Relaxed structures: Pna21 ZnSiN2(010) on Cmc21 Ca3Ti2O7(110)

2 cells of ZnSiN2(010) on 1 of Ca3Ti2O7(110), with [100] along [001]; the film is strained by +4.0% and +0.4% in the plane and −1.3% along its normal. The learned potential PET-MAD placed the film on the substrate, for up to three pairs of terminations. DFT then relaxed up to 6 Å on each side of the interface, with the rest of the substrate held and the rest of the film rigid, and the same atoms of each slab alone.

The interface (24 Ca, 48 N, 56 O, 24 Si, 16 Ti and 24 Zn atoms), relaxed in r2SCAN+rVV10:
192
Lattice="5.4357 0 0 0 10.0736 0 0 0 51.84" pbc="T T F"
O 0.667 6.785 6.514
Ca 4.968 8.643 7.021
O 2.7 8.671 6.981
O 2.763 5.071 7.425
Ti 2.197 6.961 7.425
O 0.708 3.107 7.563
Ca 5.047 5.185 7.789
Ti 2.204 3.514 8.432
O 4.127 7.168 8.63
Ca 5.004 1.819 9.045
O 5.378 9.631 9.008
O 2.663 1.769 9.092
O 1.423 7.282 9.065
Ca 2.334 9.5 9.275
O 4.097 4.009 9.527
O 1.399 4.239 9.906
Ti 5.169 7.887 10.01
Ca 2.708 6.074 10.564
O 5.124 6.192 10.946
Ti 5.159 4.228 11.038
O 3.681 8.54 11.004
O 5.384 2.287 11.244
Ca 2.317 2.562 11.432
O 0.963 8.607 11.44
Ca 5.029 0.264 12.195
O 3.668 4.311 12.207
O 2.615 0.53 12.426
O 0.95 4.424 12.613
Ti 2.49 8.676 12.611
O 2.432 6.715 12.762
Ca 5.433 6.824 13.152
Ti 2.49 4.958 13.645
O 4.092 8.699 13.791
Ca 5.029 3.321 14.148
O 1.375 8.811 14.193
O 5.333 1.073 14.378
O 2.615 3.212 14.482
Ca 2.311 0.964 14.713
O 4.092 5.548 14.667
O 1.375 5.66 15.07
Ti 5.208 9.401 15.215
Ca 2.715 7.535 15.708
O 5.15 7.644 16.099
Ti 5.208 5.682 16.25
O 3.668 9.935 16.247
O 5.333 3.755 16.434
Ca 2.311 4.021 16.665
O 0.95 10.048 16.653
Ca 5.029 1.711 17.398
O 3.668 5.758 17.409
O 2.615 1.977 17.628
Ti 2.49 0.05 17.813
O 0.95 5.871 17.815
O 2.432 8.162 17.964
Ca 5.433 8.271 18.355
Ti 2.49 6.405 18.847
O 4.092 0.072 18.993
Ca 5.029 4.768 19.35
O 1.375 0.184 19.395
O 5.333 2.52 19.58
O 2.615 4.659 19.684
Ca 2.311 2.412 19.915
O 4.092 6.995 19.869
O 1.375 7.107 20.272
Ti 5.208 0.774 20.417
Ca 2.715 8.982 20.91
O 5.15 9.091 21.301
O 3.668 1.308 21.449
Ti 5.208 7.13 21.452
O 5.333 5.202 21.636
Ca 2.326 5.484 21.824
O 0.911 1.409 21.902
O 3.669 7.2 22.548
Ca 4.988 3.139 22.617
O 2.575 3.396 22.722
O 1.017 7.333 22.933
Ti 2.475 1.433 22.998
O 2.451 9.653 23.17
Ca 0.027 9.73 23.569
Ti 2.552 7.786 24.107
Ca 5.136 6.16 24.287
O 3.946 1.623 24.365
O 1.242 1.668 24.702
O 2.681 5.989 24.745
O 5.273 3.962 24.814
Ca 2.181 3.737 24.879
O 4.16 8.39 24.852
O 1.312 8.582 25.343
Ti 5.114 2.278 25.779
Ca 2.776 0.204 26.079
O 5.08 0.596 26.606
O 0.047 6.428 26.587
Ti 5.315 8.259 26.604
O 3.368 3.087 26.761
Ca 3.548 5.475 26.79
O 3.46 8.29 27.224
N 0.787 3.32 27.777
Si 2.411 2.792 28.145
Zn 0.697 5.296 28.239
N 0.828 8.516 28.234
Zn 0.559 0.451 28.38
N 2.478 1.09 28.402
Si 2.441 7.943 28.463
N 2.426 6.229 28.576
N 3.159 3.66 29.499
Zn 5.107 2.926 29.587
Si 3.207 0.389 29.814
Si 3.21 5.385 29.849
Zn 5.078 7.921 29.801
N 3.198 8.712 29.798
N 4.934 5.859 29.919
N 4.898 0.9 29.985
N 2.191 0.872 31.179
N 2.219 5.831 31.234
Si 0.494 0.386 31.335
Zn 2.358 2.904 31.29
Si 0.504 5.382 31.319
N 0.412 3.638 31.429
Zn 2.342 7.912 31.414
N 0.436 8.707 31.493
N 5.223 1.137 32.729
N 5.228 6.173 32.699
Zn 3.301 0.379 32.855
Si 5.159 2.881 32.851
Zn 3.324 5.389 32.891
Si 5.158 7.923 32.872
N 3.453 3.351 33.016
N 3.462 8.4 33.05
N 0.736 3.36 34.233
N 0.736 8.397 34.233
Zn 0.59 0.374 34.413
Si 2.44 2.882 34.396
Zn 0.59 5.411 34.413
Si 2.44 7.919 34.396
N 2.51 1.135 34.558
N 2.51 6.172 34.558
N 3.138 3.655 35.789
N 3.138 8.692 35.789
Si 3.217 0.365 35.949
Zn 5.071 2.894 35.929
Si 3.217 5.402 35.949
Zn 5.071 7.931 35.929
N 4.924 0.843 36.107
N 4.924 5.88 36.107
N 2.206 0.844 37.319
N 2.206 5.881 37.319
Si 0.5 0.365 37.477
Zn 2.353 2.895 37.495
Si 0.5 5.402 37.477
Zn 2.353 7.932 37.495
N 0.42 3.654 37.634
N 0.42 8.691 37.634
N 5.228 1.135 38.869
N 5.228 6.172 38.869
Zn 3.307 0.373 39.013
Si 5.158 2.882 39.028
Zn 3.307 5.41 39.013
Si 5.158 7.919 39.028
N 3.453 3.359 39.191
N 3.453 8.395 39.191
N 0.736 3.36 40.394
N 0.736 8.397 40.394
Zn 0.59 0.373 40.564
Si 2.44 2.881 40.56
Zn 0.59 5.41 40.564
Si 2.44 7.918 40.56
N 2.508 1.134 40.71
N 2.508 6.171 40.71
Zn 5.059 2.893 42.038
N 3.135 3.65 41.956
Zn 5.059 7.929 42.038
N 3.135 8.686 41.956
Si 3.208 0.36 42.099
Si 3.208 5.397 42.099
N 4.923 0.834 42.244
N 4.923 5.87 42.244
N 2.197 0.848 43.476
N 2.197 5.885 43.476
Si 0.503 0.389 43.642
Si 0.503 5.425 43.642
Zn 2.301 2.881 43.742
Zn 2.301 7.918 43.742
N 0.447 3.676 43.813
N 0.447 8.713 43.813
Si 4.842 2.808 44.848
Si 4.842 7.845 44.848
N 5.18 1.181 44.973
N 5.18 6.217 44.973
Zn 3.418 0.262 45.053
Zn 3.418 5.299 45.053
N 3.396 3.418 45.333
N 3.396 8.455 45.333

The strained slab of Pna21 ZnSiN2(010) alone (48 N, 24 Si and 24 Zn atoms), relaxed in r2SCAN+rVV10:
96
Lattice="5.4357 0 0 0 10.0736 0 0 0 30.24" pbc="T T F"
N 0.668 3.412 6.502
N 0.668 8.449 6.502
Zn 0.685 0.263 6.777
Zn 0.685 5.3 6.777
N 2.458 1.18 6.855
N 2.458 6.217 6.855
Si 2.121 2.808 6.968
Si 2.121 7.845 6.968
N 3.161 3.677 8.013
N 3.161 8.714 8.013
Zn 5.017 2.881 8.096
Zn 5.017 7.917 8.096
Si 3.219 0.39 8.183
Si 3.219 5.426 8.183
N 4.912 0.851 8.356
N 4.912 5.887 8.356
N 2.203 0.832 9.583
N 2.203 5.869 9.583
Si 0.491 0.36 9.73
Si 0.491 5.397 9.73
Zn 2.34 2.892 9.788
Zn 2.34 7.929 9.788
N 0.417 3.652 9.876
N 0.417 8.689 9.876
N 5.224 1.136 11.121
N 5.224 6.173 11.121
Zn 3.305 0.372 11.264
Si 5.158 2.882 11.269
Zn 3.305 5.408 11.264
Si 5.158 7.919 11.269
N 3.453 3.358 11.438
N 3.453 8.395 11.438
N 0.734 3.358 12.64
N 0.734 8.395 12.64
Zn 0.587 0.372 12.82
Si 2.437 2.88 12.803
Zn 0.587 5.409 12.82
Si 2.437 7.917 12.803
N 2.508 1.133 12.965
N 2.508 6.17 12.965
N 3.136 3.653 14.196
N 3.136 8.69 14.196
Zn 5.068 2.892 14.337
Zn 5.068 7.929 14.337
Si 3.215 0.363 14.356
Si 3.215 5.4 14.356
N 4.921 0.841 14.514
N 4.921 5.878 14.514
N 2.203 0.842 15.726
N 2.203 5.879 15.726
Si 0.498 0.363 15.884
Zn 2.35 2.893 15.902
Si 0.498 5.4 15.884
Zn 2.35 7.93 15.902
N 0.417 3.652 16.041
N 0.417 8.689 16.041
N 5.225 1.133 17.276
N 5.225 6.17 17.276
Zn 3.305 0.371 17.42
Si 5.155 2.881 17.435
Zn 3.305 5.408 17.42
Si 5.155 7.917 17.435
N 3.451 3.357 17.598
N 3.451 8.393 17.598
N 0.734 3.358 18.801
N 0.734 8.395 18.801
Zn 0.588 0.371 18.971
Si 2.438 2.879 18.967
Zn 0.588 5.408 18.971
Si 2.438 7.916 18.967
N 2.506 1.132 19.117
N 2.506 6.169 19.117
Zn 5.056 2.891 20.445
N 3.133 3.648 20.364
Zn 5.056 7.928 20.445
N 3.133 8.684 20.364
Si 3.206 0.358 20.506
Si 3.206 5.395 20.506
N 4.921 0.832 20.651
N 4.921 5.869 20.651
N 2.194 0.846 21.883
N 2.194 5.883 21.883
Si 0.501 0.387 22.049
Si 0.501 5.423 22.049
Zn 2.298 2.879 22.149
Zn 2.298 7.916 22.149
N 0.445 3.674 22.22
N 0.445 8.711 22.22
Si 4.839 2.806 23.255
Si 4.839 7.843 23.255
N 5.178 1.179 23.38
N 5.178 6.215 23.38
Zn 3.416 0.26 23.46
Zn 3.416 5.297 23.46
N 3.394 3.417 23.74
N 3.394 8.453 23.74

The interface (24 Ca, 48 N, 56 O, 24 Si, 16 Ti and 24 Zn atoms), relaxed in r2SCAN+rVV10:
192
Lattice="5.4357 0 0 0 10.0736 0 0 0 53.76" pbc="T T F"
O 0.667 6.785 7.455
O 2.7 8.671 7.922
Ca 4.968 8.643 7.961
O 2.763 5.071 8.365
Ti 2.197 6.961 8.366
O 0.708 3.107 8.504
Ca 5.047 5.185 8.729
Ti 2.204 3.514 9.373
O 4.127 7.168 9.57
O 5.378 9.631 9.948
O 2.663 1.769 10.033
Ca 5.004 1.819 9.986
O 1.423 7.282 10.006
Ca 2.334 9.5 10.216
O 4.097 4.009 10.468
O 1.399 4.239 10.847
Ti 5.169 7.887 10.95
Ca 2.708 6.074 11.505
O 5.124 6.192 11.886
O 3.681 8.54 11.945
Ti 5.159 4.228 11.979
O 5.384 2.287 12.184
Ca 2.317 2.562 12.372
O 0.963 8.607 12.381
Ca 5.029 0.264 13.136
O 3.668 4.311 13.148
O 2.615 0.53 13.367
O 0.95 4.424 13.554
Ti 2.49 8.676 13.551
O 2.432 6.715 13.702
Ca 5.433 6.824 14.093
Ti 2.49 4.958 14.586
O 4.092 8.699 14.731
Ca 5.029 3.321 15.088
O 1.375 8.811 15.134
O 5.333 1.073 15.319
O 2.615 3.212 15.423
O 4.092 5.548 15.608
Ca 2.311 0.964 15.653
O 1.375 5.66 16.01
Ti 5.208 9.401 16.156
Ca 2.715 7.535 16.648
O 5.15 7.644 17.04
Ti 5.208 5.682 17.191
O 3.668 9.935 17.188
O 5.333 3.755 17.375
Ca 2.311 4.021 17.606
O 0.95 10.048 17.594
Ca 5.029 1.711 18.338
O 3.668 5.758 18.35
O 2.615 1.977 18.569
Ti 2.49 0.05 18.753
O 0.95 5.871 18.756
O 2.432 8.162 18.904
Ca 5.433 8.271 19.295
Ti 2.49 6.405 19.788
O 4.092 0.072 19.933
O 1.375 0.184 20.336
Ca 5.029 4.768 20.29
O 5.333 2.52 20.521
O 2.615 4.659 20.625
O 4.092 6.995 20.81
Ca 2.311 2.412 20.856
O 1.375 7.107 21.212
Ti 5.208 0.774 21.358
Ca 2.715 8.982 21.851
O 5.15 9.091 22.241
O 3.668 1.308 22.39
Ti 5.208 7.13 22.392
O 5.333 5.202 22.577
O 0.943 1.411 22.807
Ca 2.318 5.467 22.788
O 3.612 7.239 23.449
Ca 5.003 3.09 23.59
O 2.637 3.405 23.721
O 0.911 7.378 23.919
Ti 2.435 1.511 24.014
O 2.442 9.622 24.12
Ca 5.363 9.763 24.478
Ti 2.497 7.893 24.879
O 4.006 1.511 25.347
Ca 5.079 6.193 25.404
O 1.29 1.691 25.491
O 2.53 6.005 25.549
O 5.249 3.96 25.82
Ca 2.172 3.844 25.875
O 4.133 8.262 25.894
O 1.338 8.492 26.404
Ti 4.877 2.534 26.889
Ca 2.542 0.463 27.029
O 3.234 2.865 27.566
Ca 2.725 6.831 27.58
Ti 5.189 8.608 27.611
O 5.116 6.307 27.731
O 5.384 0.533 27.756
O 3.502 8.776 28.241
N 0.285 2.899 28.783
Si 0.383 1.246 29.244
Zn 2.124 3.64 29.165
Si 0.325 6.321 29.271
N 0.489 8.041 29.291
N 1.947 5.664 29.431
N 2.012 0.78 29.467
Zn 2.163 8.928 29.616
N 4.75 0.746 30.544
N 4.7 5.716 30.507
Zn 4.914 3.68 30.555
Si 3.061 1.231 30.753
Si 3.01 6.18 30.756
Zn 4.897 8.784 30.831
N 3.002 2.97 30.885
N 3.045 7.916 31.032
N 2.392 0.413 32.166
N 2.348 5.447 32.176
Zn 0.455 1.184 32.274
Si 2.286 3.706 32.293
Zn 0.418 6.2 32.265
N 0.575 3.23 32.409
Si 2.302 8.737 32.375
N 0.594 8.259 32.49
N 3.304 3.225 33.659
N 3.314 8.265 33.725
Si 5.012 3.698 33.804
Si 5.013 8.746 33.846
Zn 3.17 1.186 33.861
Zn 3.165 6.207 33.858
N 5.093 0.419 33.981
N 5.087 5.446 33.979
N 0.276 2.933 35.221
N 0.276 7.969 35.221
Si 0.354 1.186 35.381
Zn 2.208 3.694 35.361
Si 0.354 6.223 35.381
Zn 2.208 8.731 35.361
N 2.061 0.708 35.539
N 2.061 5.745 35.539
N 4.779 0.707 36.751
N 4.779 5.744 36.751
Si 3.073 1.186 36.909
Zn 4.926 3.693 36.927
Si 3.073 6.223 36.909
Zn 4.926 8.73 36.927
N 2.993 2.933 37.066
N 2.993 7.97 37.066
N 2.365 0.416 38.3
N 2.365 5.453 38.3
Zn 0.445 1.177 38.445
Zn 0.445 6.214 38.445
Si 2.295 3.705 38.46
Si 2.295 8.742 38.46
N 0.591 3.229 38.623
N 0.591 8.266 38.623
N 3.309 3.228 39.825
N 3.309 8.264 39.825
Zn 3.163 1.177 40.005
Si 5.013 3.706 39.989
Zn 3.163 6.213 40.005
Si 5.013 8.743 39.989
N 5.083 0.416 40.15
N 5.083 5.453 40.15
N 0.276 2.933 41.381
N 0.276 7.969 41.381
Si 0.349 1.184 41.546
Zn 2.198 3.7 41.508
Si 0.349 6.221 41.546
Zn 2.198 8.736 41.508
N 2.055 0.71 41.691
N 2.055 5.747 41.691
N 4.778 0.715 42.918
N 4.778 5.752 42.918
Zn 4.896 3.703 43.038
Zn 4.896 8.74 43.038
Si 3.071 1.193 43.052
Si 3.071 6.23 43.052
N 2.973 2.944 43.205
N 2.973 7.981 43.205
N 2.385 0.425 44.465
N 2.385 5.462 44.465
Si 2.302 3.718 44.633
Si 2.302 8.755 44.633
Zn 0.516 1.195 44.705
Zn 0.516 6.232 44.705
N 0.614 3.209 44.812
N 0.614 8.246 44.812
Si 4.864 3.922 45.832
Si 4.864 8.959 45.832
N 3.338 3.203 45.928
N 3.338 8.24 45.928
Zn 3.443 1.289 45.997
Zn 3.443 6.326 45.997
N 5.106 0.425 46.319
N 5.106 5.462 46.319

The strained slab of Pna21 ZnSiN2(010) alone (48 N, 24 Si and 24 Zn atoms), relaxed in r2SCAN+rVV10:
96
Lattice="5.4357 0 0 0 10.0736 0 0 0 30.72" pbc="T T F"
N 0.257 2.949 6.726
N 0.257 7.986 6.726
Zn 1.938 3.794 7.035
Zn 1.938 8.83 7.035
N 2.014 0.683 7.118
N 2.014 5.72 7.118
Si 0.49 1.402 7.194
Si 0.49 6.439 7.194
N 4.743 0.689 8.225
N 4.743 5.725 8.225
Zn 4.843 3.711 8.336
Zn 4.843 8.748 8.335
Si 3.056 1.194 8.405
Si 3.056 6.231 8.405
N 2.978 2.936 8.581
N 2.978 7.973 8.581
N 2.388 0.419 9.837
N 2.388 5.456 9.837
Zn 0.47 1.181 10.004
Si 2.29 3.707 9.988
Zn 0.47 6.217 10.003
Si 2.29 8.744 9.989
N 0.584 3.231 10.129
N 0.584 8.268 10.129
N 3.308 3.225 11.35
N 3.308 8.262 11.35
Zn 3.168 1.179 11.53
Si 5.011 3.699 11.495
Zn 3.168 6.216 11.53
Si 5.012 8.736 11.495
N 5.087 0.41 11.662
N 5.087 5.447 11.662
N 0.274 2.931 12.896
N 0.274 7.967 12.896
Zn 2.207 3.692 13.036
Zn 2.207 8.729 13.036
Si 0.353 1.184 13.056
Si 0.353 6.221 13.056
N 2.059 0.706 13.214
N 2.059 5.743 13.214
N 4.777 0.705 14.426
N 4.777 5.742 14.426
Si 3.072 1.184 14.584
Zn 4.924 3.691 14.602
Si 3.072 6.221 14.584
Zn 4.924 8.728 14.602
N 2.991 2.932 14.741
N 2.991 7.968 14.741
N 2.364 0.414 15.976
N 2.364 5.451 15.976
Zn 0.443 1.176 16.12
Si 2.293 3.703 16.135
Zn 0.443 6.212 16.12
Si 2.293 8.74 16.135
N 0.589 3.227 16.298
N 0.589 8.264 16.298
N 3.308 3.226 17.5
N 3.308 8.262 17.5
Zn 3.161 1.175 17.68
Si 5.011 3.704 17.664
Zn 3.161 6.212 17.68
Si 5.011 8.741 17.664
N 5.082 0.414 17.825
N 5.082 5.451 17.825
N 0.274 2.931 19.056
N 0.274 7.967 19.056
Si 0.348 1.183 19.221
Zn 2.197 3.698 19.183
Si 0.348 6.219 19.221
Zn 2.197 8.735 19.183
N 2.053 0.709 19.366
N 2.053 5.745 19.366
N 4.777 0.713 20.593
N 4.777 5.75 20.593
Si 3.069 1.191 20.728
Zn 4.895 3.701 20.713
Si 3.069 6.228 20.728
Zn 4.895 8.738 20.713
N 2.971 2.942 20.88
N 2.971 7.979 20.88
N 2.383 0.423 22.14
N 2.383 5.46 22.14
Si 2.3 3.716 22.308
Si 2.3 8.753 22.308
Zn 0.515 1.193 22.38
Zn 0.515 6.23 22.38
N 0.612 3.207 22.487
N 0.612 8.244 22.487
Si 4.863 3.92 23.507
Si 4.863 8.957 23.507
N 3.337 3.201 23.603
N 3.337 8.238 23.603
Zn 3.442 1.287 23.672
Zn 3.442 6.324 23.672
N 5.104 0.423 23.995
N 5.104 5.46 23.995
